Relaxed surfaces of Ba3O10TaKSn2 (P4/mmm)

Miller indices refer to the conventional cell with roughly a = 4.1 Å, c = 30.0 Å. A slab's termination, or an adsorbate's site, needn't be the most stable one. Unless it was free, the lattice is the bulk crystal's, which may come from another functional.

A (001) slab (12 Ba, 4 K, 40 O, 8 Sn and 4 Ta atoms), relaxed in r2SCAN:
68
Lattice="5.7854 0 0 0 5.7854 0 0 0 45.8854" pbc="T T F"
O 0 0 7.965
Ba 2.893 0 8.043
O 1.542 1.464 9.82
O 4.244 1.464 9.82
O 1.542 4.321 9.82
O 4.244 4.321 9.82
Ta 0 0 9.859
Ta 2.893 2.893 10.215
O 0 0 11.771
K 0 2.893 12.005
O 2.893 2.893 12.008
K 2.893 0 12.055
O 2.893 0 14.636
O 0 2.893 14.628
Ba 0 0 14.699
Ba 2.893 2.893 14.792
Sn 2.893 0 16.694
O 1.446 1.446 16.716
O 4.34 1.446 16.716
Sn 0 2.893 16.691
O 1.446 4.339 16.716
O 4.34 4.339 16.716
Ba 0 0 18.796
O 2.893 0 18.786
O 0 2.893 18.785
Ba 2.893 2.893 18.808
Sn 2.893 0 20.864
O 1.447 1.447 20.867
O 4.339 1.447 20.867
Sn 0 2.893 20.863
O 1.447 4.339 20.867
O 4.339 4.339 20.867
Ba 0 0 22.941
O 2.893 0 22.943
O 0 2.893 22.942
Ba 2.893 2.893 22.944
Sn 2.893 0 25.023
O 1.446 1.446 25.019
O 4.339 1.446 25.019
Sn 0 2.893 25.021
O 1.446 4.339 25.019
O 4.339 4.339 25.019
Ba 0 0 27.078
O 2.893 0 27.101
O 0 2.893 27.1
Ba 2.893 2.893 27.09
Sn 2.893 0 29.195
O 1.447 1.447 29.17
O 4.338 1.447 29.17
Sn 0 2.893 29.191
O 1.447 4.339 29.17
O 4.338 4.339 29.17
Ba 0 0 31.093
O 0 2.893 31.249
Ba 2.893 2.893 31.187
O 2.893 0 31.258
K 0 2.893 33.831
O 0 0 33.878
K 2.893 0 33.88
O 2.893 2.893 34.114
Ta 0 0 35.67
Ta 2.893 2.893 36.027
O 1.351 1.429 36.065
O 4.435 1.429 36.065
O 1.351 4.357 36.065
O 4.435 4.357 36.065
Ba 0 2.893 37.843
O 2.893 2.893 37.92
